Relaxed structures: Fd-3m Si(110) on F-43m BeTe(110)

2 cells of Si(110) on 2 of BeTe(110), with [1-12] along [1-1-2]; the film is strained by +3.9% and +3.9% in the plane and −1.8% along its normal. The learned potential PET-MAD placed the film on the substrate, for up to three pairs of terminations. DFT then relaxed up to 6 Å on each side of the interface, with the rest of the substrate held and the rest of the film rigid, and the same atoms of each slab alone.

The strained slab of Fd-3m Si(110) alone (H4Si48), relaxed in r2SCAN+rVV10:
52
Lattice="3.9915 5.6448 0 -3.9915 5.6448 0 0 0 35.84" pbc="T T F"
Si -0.022 1.447 6.932
Si -0.022 7.093 6.934
Si -2.019 8.161 7.556
Si 1.974 8.161 7.556
Si -0.022 0.05 8.829
Si -0.022 5.693 8.828
Si -2.018 4.398 8.857
Si 1.974 4.398 8.857
Si -0.021 1.452 10.721
Si 1.976 2.818 10.7
Si -0.021 7.095 10.72
Si 1.974 8.462 10.7
Si -2.016 4.272 12.603
Si 1.976 4.272 12.603
Si -0.02 5.65 12.603
Si 3.971 5.65 12.603
Si -0.02 1.45 14.489
Si 1.976 2.827 14.489
Si -0.02 7.095 14.489
Si 1.976 8.472 14.489
Si -2.016 4.272 16.375
Si 1.976 4.272 16.375
Si -0.02 5.65 16.375
Si 3.971 5.65 16.375
Si -0.02 1.45 18.261
Si 1.976 2.827 18.261
Si -0.02 7.095 18.261
Si 1.976 8.472 18.261
Si -2.016 4.272 20.147
Si 1.976 4.272 20.147
Si -0.02 5.65 20.147
Si 3.971 5.65 20.147
Si -0.02 1.45 22.033
Si 1.976 2.827 22.033
Si -0.02 7.095 22.033
Si 1.976 8.472 22.033
Si -2.011 4.275 23.916
Si 1.981 4.275 23.916
Si -0.011 5.651 23.916
Si 3.98 5.651 23.916
Si -0.007 1.463 25.793
Si 1.99 2.819 25.792
Si -0.007 7.108 25.793
Si 1.99 8.464 25.792
Si -2.006 4.309 27.621
Si 1.985 4.309 27.621
Si -0.009 5.622 27.621
Si -0.008 11.267 27.621
H -0.011 0.757 28.897
H -2.003 3.528 28.897
H 1.989 3.528 28.897
H -0.011 6.402 28.897
